Relaxed surfaces of NbGa3Co4 (Im-3m)

Miller indices refer to the conventional cell with roughly a = 5.8 Å. A slab's termination, or an adsorbate's site, needn't be the most stable one. Unless it was free, the lattice is the bulk crystal's, which may come from another functional.

A (110) slab (24 Co, 18 Ga and 6 Nb atoms), relaxed in r2SCAN with the first 24 atoms held:
48
Lattice="5.9226 0 0 0 8.2344 0 0 0 25.0668" pbc="T T F"
Ga 2.961 3.934 6.003
Nb 0 3.995 6.041
Ga 0 8.051 6.003
Nb 2.961 8.113 6.041
Co 1.398 1.952 6.293
Co 4.524 1.952 6.293
Co 1.563 6.069 6.293
Co 4.36 6.069 6.293
Ga 2.961 1.843 8.206
Co 1.443 3.898 8.181
Co 4.48 3.898 8.181
Ga 0 5.96 8.206
Co 1.519 8.015 8.181
Co 4.404 8.015 8.181
Ga 0 1.813 8.26
Ga 2.961 5.93 8.26
Co 1.481 1.773 10.255
Co 4.442 1.773 10.255
Ga 0 3.832 10.255
Nb 2.961 3.832 10.255
Co 1.481 5.891 10.255
Co 4.442 5.891 10.255
Nb 0 7.949 10.255
Ga 2.961 7.949 10.255
Ga 0 1.719 12.306
Ga 2.961 1.702 12.307
Co 1.478 3.767 12.301
Co 4.445 3.767 12.301
Ga 0 5.819 12.307
Ga 2.961 5.837 12.306
Co 1.483 7.884 12.301
Co 4.439 7.884 12.301
Co 1.479 1.645 14.32
Co 4.444 1.645 14.32
Co 1.483 5.763 14.32
Co 4.44 5.763 14.32
Nb 0 3.705 14.413
Ga 2.961 3.704 14.354
Ga 0 7.821 14.354
Nb 2.961 7.822 14.413
Ga 0 1.622 16.424
Ga 2.961 1.616 16.437
Co 1.514 3.674 16.411
Co 4.408 3.674 16.411
Ga 0 5.733 16.437
Ga 2.961 5.739 16.424
Co 1.447 7.791 16.411
Co 4.476 7.791 16.411

A (110) slab (24 Co, 18 Ga and 6 Nb atoms), relaxed in r2SCAN with the first 24 atoms held:
48
Lattice="5.9226 0 0 0 8.2344 0 0 0 25.0668" pbc="T T F"
Ga 0 1.616 6.136
Ga 2.961 1.61 6.123
Co 1.514 3.668 6.149
Co 4.409 3.668 6.149
Ga 0 5.728 6.123
Ga 2.961 5.733 6.136
Co 1.448 7.785 6.149
Co 4.475 7.785 6.149
Nb 0 3.698 8.149
Nb 2.961 7.815 8.149
Co 1.479 1.639 8.24
Co 4.444 1.639 8.24
Ga 2.961 3.698 8.203
Co 1.482 5.756 8.24
Co 4.44 5.756 8.24
Ga 0 7.815 8.203
Ga 0 1.702 10.255
Ga 2.961 1.702 10.255
Co 1.481 3.761 10.255
Co 4.442 3.761 10.255
Ga 0 5.819 10.255
Ga 2.961 5.819 10.255
Co 1.481 7.878 10.255
Co 4.442 7.878 10.255
Co 1.483 1.767 12.291
Co 4.44 1.767 12.291
Ga 0 3.83 12.301
Nb 2.961 3.823 12.318
Co 1.479 5.884 12.291
Co 4.444 5.884 12.291
Nb 0 7.94 12.318
Ga 2.961 7.947 12.301
Ga 0 1.81 14.293
Ga 2.961 5.927 14.293
Ga 2.961 1.836 14.354
Co 1.441 3.894 14.379
Co 4.481 3.894 14.379
Ga 0 5.953 14.354
Co 1.52 8.011 14.379
Co 4.402 8.011 14.379
Co 1.394 1.952 16.266
Co 4.529 1.952 16.266
Co 1.568 6.07 16.266
Co 4.355 6.07 16.266
Nb 0 3.996 16.523
Nb 2.961 8.113 16.523
Ga 2.961 3.931 16.554
Ga 0 8.048 16.554

A (110) slab with H added as an adsorbate (48 Co, 36 Ga, 1 H and 12 Nb atoms, net moment 0.2 μB), relaxed in r2SCAN with the first 48 atoms held:
97
Lattice="5.9226 8.2344 0 -5.9226 8.2344 0 0 0 25.0668" pbc="T T F"
Ga 0 1.616 6.136
Co -1.514 3.668 6.149
Co 1.514 3.668 6.149
Ga -2.961 5.733 6.136
Ga 0 5.728 6.123
Ga 2.961 5.733 6.136
Co -4.475 7.785 6.149
Co -1.448 7.785 6.149
Co 1.448 7.785 6.149
Co 4.475 7.785 6.149
Ga -2.961 9.845 6.123
Ga 2.961 9.845 6.123
Ga 0 9.85 6.136
Co -1.514 11.903 6.149
Co 1.514 11.903 6.149
Ga 0 13.962 6.123
Nb 0 3.698 8.149
Nb -2.961 7.815 8.149
Nb 2.961 7.815 8.149
Nb 0 11.932 8.149
Co -1.482 5.756 8.24
Co 1.482 5.756 8.24
Ga 0 7.815 8.203
Co -4.444 9.874 8.24
Co -1.479 9.874 8.24
Co 1.479 9.874 8.24
Co 4.444 9.874 8.24
Ga -2.961 11.932 8.203
Ga 2.961 11.932 8.203
Co -1.482 13.991 8.24
Co 1.482 13.991 8.24
Ga 0 16.049 8.203
Ga 0 1.702 10.255
Co -1.481 3.761 10.255
Co 1.481 3.761 10.255
Ga -2.961 5.819 10.255
Ga 0 5.819 10.255
Ga 2.961 5.819 10.255
Co -4.442 7.878 10.255
Co -1.481 7.878 10.255
Co 1.481 7.878 10.255
Co 4.442 7.878 10.255
Ga -2.961 9.936 10.255
Ga 0 9.936 10.255
Ga 2.961 9.936 10.255
Co -1.481 11.995 10.255
Co 1.481 11.995 10.255
Ga 0 14.054 10.255
Ga 0.002 3.831 12.298
Co -1.482 5.883 12.29
Co 1.482 5.884 12.294
Ga -2.967 7.943 12.295
Nb -0.001 7.94 12.319
Ga 2.959 7.945 12.305
Co -4.441 9.999 12.284
Co -1.479 9.998 12.296
Co 1.48 9.998 12.3
Co 4.441 9.998 12.288
Nb -2.96 12.056 12.318
Ga -0.002 12.055 12.307
Nb 2.961 12.052 12.318
Co -1.482 14.116 12.294
Co 1.475 14.109 12.294
Nb -0.003 16.17 12.315
Ga 0.006 1.808 14.283
Ga -2.968 5.92 14.295
Ga -0.003 5.949 14.345
Ga 2.97 5.925 14.307
Ga 0.008 10.037 14.331
Ga -2.972 10.061 14.338
Ga -0.007 14.17 14.349
Co -1.436 3.889 14.372
Co 1.446 3.894 14.377
Co -4.417 8 14.373
Co -1.54 8.004 14.362
Co 1.515 8.015 14.393
Co 4.41 7.996 14.374
Ga 2.968 10.061 14.355
Co -1.445 12.115 14.386
Co 1.441 12.1 14.396
Co -1.368 1.956 16.247
Co -1.567 6.048 16.258
Co 1.56 6.073 16.26
Co -4.519 10.173 16.26
Co -1.458 10.157 16.259
Co 1.476 10.187 16.316
Co -1.543 14.268 16.283
Co 1.538 14.276 16.263
Nb 0.011 3.998 16.518
Ga -0.043 8.043 16.514
Nb -2.979 8.084 16.51
Nb 2.962 8.112 16.53
Nb -0.002 12.178 16.52
Ga 2.978 12.181 16.535
Ga -0.008 16.271 16.545
Ga -2.97 12.163 16.557
H 1.91 9.437 17.649

A (110) slab with H added as an adsorbate (48 Co, 36 Ga, 1 H and 12 Nb atoms, net moment 0.5 μB), relaxed in r2SCAN with the first 48 atoms held:
97
Lattice="5.9226 8.2344 0 -5.9226 8.2344 0 0 0 25.0668" pbc="T T F"
Ga 0 1.616 6.136
Co -1.514 3.668 6.149
Co 1.514 3.668 6.149
Ga -2.961 5.733 6.136
Ga 0 5.728 6.123
Ga 2.961 5.733 6.136
Co -4.475 7.785 6.149
Co -1.448 7.785 6.149
Co 1.448 7.785 6.149
Co 4.475 7.785 6.149
Ga -2.961 9.845 6.123
Ga 2.961 9.845 6.123
Ga 0 9.85 6.136
Co -1.514 11.903 6.149
Co 1.514 11.903 6.149
Ga 0 13.962 6.123
Nb 0 3.698 8.149
Nb -2.961 7.815 8.149
Nb 2.961 7.815 8.149
Nb 0 11.932 8.149
Co -1.482 5.756 8.24
Co 1.482 5.756 8.24
Ga 0 7.815 8.203
Co -4.444 9.874 8.24
Co -1.479 9.874 8.24
Co 1.479 9.874 8.24
Co 4.444 9.874 8.24
Ga -2.961 11.932 8.203
Ga 2.961 11.932 8.203
Co -1.482 13.991 8.24
Co 1.482 13.991 8.24
Ga 0 16.049 8.203
Ga 0 1.702 10.255
Co -1.481 3.761 10.255
Co 1.481 3.761 10.255
Ga -2.961 5.819 10.255
Ga 0 5.819 10.255
Ga 2.961 5.819 10.255
Co -4.442 7.878 10.255
Co -1.481 7.878 10.255
Co 1.481 7.878 10.255
Co 4.442 7.878 10.255
Ga -2.961 9.936 10.255
Ga 0 9.936 10.255
Ga 2.961 9.936 10.255
Co -1.481 11.995 10.255
Co 1.481 11.995 10.255
Ga 0 14.054 10.255
Ga 0.001 3.831 12.304
Co -1.476 5.884 12.296
Co 1.481 5.882 12.294
Ga -2.961 7.944 12.302
Nb 0.001 7.936 12.318
Ga 2.961 7.942 12.302
Co -4.439 9.999 12.293
Co -1.483 9.999 12.293
Co 1.484 10 12.291
Co 4.439 10 12.291
Nb -2.961 12.053 12.318
Ga -0.001 12.065 12.304
Nb 2.961 12.06 12.317
Co -1.481 14.117 12.294
Co 1.476 14.118 12.296
Nb -0.001 16.17 12.318
Ga 0.001 1.81 14.285
Ga -2.961 5.926 14.299
Ga 2.961 5.918 14.301
Ga -0.001 10.045 14.285
Ga 2.961 10.087 14.347
Co -1.44 3.897 14.376
Co 1.447 3.895 14.385
Ga 0.017 5.95 14.367
Co -4.407 8.005 14.381
Co -1.516 8.005 14.381
Co 1.527 8.008 14.387
Co 4.396 8.008 14.387
Ga -2.961 10.055 14.356
Co -1.447 12.13 14.385
Co 1.44 12.131 14.376
Ga -0.017 14.184 14.367
Co -1.388 1.95 16.249
Co 1.388 10.184 16.249
Co 1.37 1.92 16.271
Co 1.574 6.003 16.283
Co -1.555 6.056 16.262
Co -1.37 10.154 16.271
Co -1.574 14.238 16.283
Co 1.555 14.291 16.262
Nb 0.001 3.987 16.527
Nb -2.961 8.093 16.519
Nb 2.961 8.165 16.503
Ga -2.961 12.062 16.51
Nb -0.001 12.222 16.527
Ga 2.961 12.161 16.549
Ga 0.022 8.019 16.55
Ga -0.022 16.253 16.55
H 2.961 6.297 17.271

A (110) slab with OH added as an adsorbate (48 Co, 36 Ga, 1 H, 12 Nb and 1 O atoms, net moment 0.3 μB), relaxed in r2SCAN with the first 48 atoms held:
98
Lattice="5.9226 8.2344 0 -5.9226 8.2344 0 0 0 25.0668" pbc="T T F"
Ga 0 1.616 6.136
Co -1.514 3.668 6.149
Co 1.514 3.668 6.149
Ga -2.961 5.733 6.136
Ga 0 5.728 6.123
Ga 2.961 5.733 6.136
Co -4.475 7.785 6.149
Co -1.448 7.785 6.149
Co 1.448 7.785 6.149
Co 4.475 7.785 6.149
Ga -2.961 9.845 6.123
Ga 2.961 9.845 6.123
Ga 0 9.85 6.136
Co -1.514 11.903 6.149
Co 1.514 11.903 6.149
Ga 0 13.962 6.123
Nb 0 3.698 8.149
Nb -2.961 7.815 8.149
Nb 2.961 7.815 8.149
Nb 0 11.932 8.149
Co -1.482 5.756 8.24
Co 1.482 5.756 8.24
Ga 0 7.815 8.203
Co -4.444 9.874 8.24
Co -1.479 9.874 8.24
Co 1.479 9.874 8.24
Co 4.444 9.874 8.24
Ga -2.961 11.932 8.203
Ga 2.961 11.932 8.203
Co -1.482 13.991 8.24
Co 1.482 13.991 8.24
Ga 0 16.049 8.203
Ga 0 1.702 10.255
Co -1.481 3.761 10.255
Co 1.481 3.761 10.255
Ga -2.961 5.819 10.255
Ga 0 5.819 10.255
Ga 2.961 5.819 10.255
Co -4.442 7.878 10.255
Co -1.481 7.878 10.255
Co 1.481 7.878 10.255
Co 4.442 7.878 10.255
Ga -2.961 9.936 10.255
Ga 0 9.936 10.255
Ga 2.961 9.936 10.255
Co -1.481 11.995 10.255
Co 1.481 11.995 10.255
Ga 0 14.054 10.255
Ga 0 3.83 12.293
Co -1.481 5.884 12.29
Co 1.481 5.884 12.29
Ga -2.962 7.945 12.3
Nb 0 7.934 12.311
Ga 2.962 7.945 12.3
Co -4.443 9.999 12.287
Co -1.485 9.999 12.286
Co 1.485 9.998 12.286
Co 4.443 9.999 12.287
Nb -2.955 12.057 12.325
Ga 0 12.067 12.311
Nb 2.955 12.057 12.325
Co -1.476 14.118 12.298
Co 1.476 14.118 12.298
Nb 0 16.171 12.32
Ga 0 1.811 14.29
Ga -2.957 5.931 14.298
Ga 2.956 5.931 14.298
Ga 0 5.955 14.348
Ga -2.972 10.06 14.342
Ga 0 10.055 14.265
Ga 2.972 10.06 14.341
Co -1.431 3.893 14.365
Co 1.431 3.893 14.365
Co -4.412 8 14.377
Co -1.517 8.014 14.374
Co 1.517 8.014 14.375
Co 4.412 8 14.377
Co -1.475 12.117 14.383
Co 1.475 12.116 14.382
Ga 0 14.138 14.368
Co -1.377 10.193 16.222
Co 1.377 10.192 16.222
Co -1.396 1.94 16.264
Co 1.396 1.94 16.264
Co -1.557 6.065 16.267
Co 1.556 6.065 16.267
Co -1.543 14.297 16.263
Co 1.544 14.296 16.263
Nb 0 3.997 16.51
Ga 0 8.043 16.548
Nb -2.941 8.115 16.505
Nb 2.941 8.114 16.504
Ga -2.988 12.167 16.51
Ga 2.987 12.167 16.51
Ga 0 16.293 16.535
Nb 0 12.201 16.856
O -0.007 12.249 18.747
H -0.03 11.648 19.493

A (110) slab with OH added as an adsorbate (48 Co, 36 Ga, 1 H, 12 Nb and 1 O atoms, net moment 0.2 μB), relaxed in r2SCAN with the first 48 atoms held:
98
Lattice="5.9226 8.2344 0 -5.9226 8.2344 0 0 0 25.0668" pbc="T T F"
Ga 0 1.616 6.136
Co -1.514 3.668 6.149
Co 1.514 3.668 6.149
Ga -2.961 5.733 6.136
Ga 0 5.728 6.123
Ga 2.961 5.733 6.136
Co -4.475 7.785 6.149
Co -1.448 7.785 6.149
Co 1.448 7.785 6.149
Co 4.475 7.785 6.149
Ga -2.961 9.845 6.123
Ga 2.961 9.845 6.123
Ga 0 9.85 6.136
Co -1.514 11.903 6.149
Co 1.514 11.903 6.149
Ga 0 13.962 6.123
Nb 0 3.698 8.149
Nb -2.961 7.815 8.149
Nb 2.961 7.815 8.149
Nb 0 11.932 8.149
Co -1.482 5.756 8.24
Co 1.482 5.756 8.24
Ga 0 7.815 8.203
Co -4.444 9.874 8.24
Co -1.479 9.874 8.24
Co 1.479 9.874 8.24
Co 4.444 9.874 8.24
Ga -2.961 11.932 8.203
Ga 2.961 11.932 8.203
Co -1.482 13.991 8.24
Co 1.482 13.991 8.24
Ga 0 16.049 8.203
Ga 0 1.702 10.255
Co -1.481 3.761 10.255
Co 1.481 3.761 10.255
Ga -2.961 5.819 10.255
Ga 0 5.819 10.255
Ga 2.961 5.819 10.255
Co -4.442 7.878 10.255
Co -1.481 7.878 10.255
Co 1.481 7.878 10.255
Co 4.442 7.878 10.255
Ga -2.961 9.936 10.255
Ga 0 9.936 10.255
Ga 2.961 9.936 10.255
Co -1.481 11.995 10.255
Co 1.481 11.995 10.255
Ga 0 14.054 10.255
Ga 0.004 3.832 12.312
Co -1.475 5.881 12.291
Co 1.48 5.88 12.313
Ga -2.962 7.949 12.296
Nb 0.001 7.93 12.322
Ga 2.962 7.935 12.307
Co -4.443 10.002 12.293
Co -1.479 9.999 12.288
Co 1.487 9.989 12.289
Co 4.441 9.997 12.288
Nb -2.962 12.06 12.325
Ga 0.005 12.059 12.289
Nb 2.964 12.053 12.311
Co -1.483 14.115 12.296
Co 1.477 14.116 12.277
Nb -0.002 16.173 12.314
Ga -0.016 1.818 14.291
Ga -2.981 5.93 14.264
Ga 2.952 5.923 14.348
Ga 0.013 10.038 14.289
Ga -2.952 10.066 14.345
Ga 2.967 10.053 14.339
Ga 0.011 14.183 14.337
Co -1.469 3.883 14.363
Co 1.458 3.897 14.417
Ga 0.005 5.925 14.392
Co -4.409 8.017 14.374
Co -1.52 8.006 14.37
Co 1.52 7.981 14.403
Co 4.406 7.997 14.385
Co -1.41 12.126 14.351
Co 1.452 12.12 14.363
Co 1.377 1.962 16.242
Co -1.632 6.083 16.218
Co -4.36 6.064 16.262
Co -1.374 10.165 16.256
Co 1.431 10.169 16.259
Co 4.512 10.154 16.262
Co -1.5 14.278 16.274
Co 1.517 6.097 16.385
Nb -2.978 8.122 16.512
Ga -0.022 8.088 16.513
Nb 2.995 8.087 16.522
Ga -2.867 12.131 16.477
Nb 0.031 12.209 16.499
Ga 2.973 12.15 16.534
Nb -0.015 3.968 16.605
Ga 0.009 16.279 16.562
O 0.794 5.134 18.061
H 0.274 5.755 18.58

A (110) slab with OH added as an adsorbate (48 Co, 36 Ga, 1 H, 12 Nb and 1 O atoms, net moment 1.2 μB), relaxed in r2SCAN with the first 48 atoms held:
98
Lattice="5.9226 8.2344 0 -5.9226 8.2344 0 0 0 25.0668" pbc="T T F"
Ga 0 1.616 6.136
Co -1.514 3.668 6.149
Co 1.514 3.668 6.149
Ga -2.961 5.733 6.136
Ga 0 5.728 6.123
Ga 2.961 5.733 6.136
Co -4.475 7.785 6.149
Co -1.448 7.785 6.149
Co 1.448 7.785 6.149
Co 4.475 7.785 6.149
Ga -2.961 9.845 6.123
Ga 2.961 9.845 6.123
Ga 0 9.85 6.136
Co -1.514 11.903 6.149
Co 1.514 11.903 6.149
Ga 0 13.962 6.123
Nb 0 3.698 8.149
Nb -2.961 7.815 8.149
Nb 2.961 7.815 8.149
Nb 0 11.932 8.149
Co -1.482 5.756 8.24
Co 1.482 5.756 8.24
Ga 0 7.815 8.203
Co -4.444 9.874 8.24
Co -1.479 9.874 8.24
Co 1.479 9.874 8.24
Co 4.444 9.874 8.24
Ga -2.961 11.932 8.203
Ga 2.961 11.932 8.203
Co -1.482 13.991 8.24
Co 1.482 13.991 8.24
Ga 0 16.049 8.203
Ga 0 1.702 10.255
Co -1.481 3.761 10.255
Co 1.481 3.761 10.255
Ga -2.961 5.819 10.255
Ga 0 5.819 10.255
Ga 2.961 5.819 10.255
Co -4.442 7.878 10.255
Co -1.481 7.878 10.255
Co 1.481 7.878 10.255
Co 4.442 7.878 10.255
Ga -2.961 9.936 10.255
Ga 0 9.936 10.255
Ga 2.961 9.936 10.255
Co -1.481 11.995 10.255
Co 1.481 11.995 10.255
Ga 0 14.054 10.255
Ga 0 3.822 12.305
Co -1.478 5.88 12.3
Co 1.478 5.88 12.3
Ga -2.96 7.937 12.303
Nb 0 7.937 12.313
Ga 2.96 7.937 12.303
Co -4.442 9.997 12.289
Co -1.481 9.997 12.289
Co 1.481 9.997 12.289
Co 4.442 9.997 12.289
Nb -2.962 12.062 12.316
Ga 0 12.067 12.294
Nb 2.962 12.062 12.316
Co -1.485 14.118 12.297
Co 1.485 14.118 12.297
Nb 0 16.172 12.318
Ga 0 1.796 14.31
Ga -2.94 5.925 14.345
Ga 0 5.925 14.348
Ga 2.94 5.925 14.345
Ga -2.951 10.061 14.319
Ga 0 10.057 14.298
Ga 2.951 10.061 14.319
Ga 0 14.189 14.347
Co -1.452 3.892 14.381
Co 1.452 3.892 14.381
Co -4.394 7.995 14.382
Co -1.504 7.991 14.384
Co 1.504 7.991 14.384
Co 4.394 7.995 14.382
Co -1.441 12.139 14.364
Co 1.441 12.139 14.364
Co -4.444 10.121 16.222
Co 4.444 10.121 16.222
Co -1.444 10.184 16.245
Co 1.444 10.184 16.245
Co -1.436 6.1 16.338
Co 1.436 6.1 16.338
Co -1.518 14.28 16.287
Co 1.518 14.28 16.287
Nb 0 3.809 16.51
Nb -2.971 8.095 16.511
Nb 2.971 8.095 16.511
Ga 0 8.198 16.509
Ga -2.941 12.157 16.519
Nb 0 12.197 16.492
Ga 2.941 12.157 16.519
Ga 0 16.297 16.599
O 0 5.415 17.774
H 0 5.634 18.709
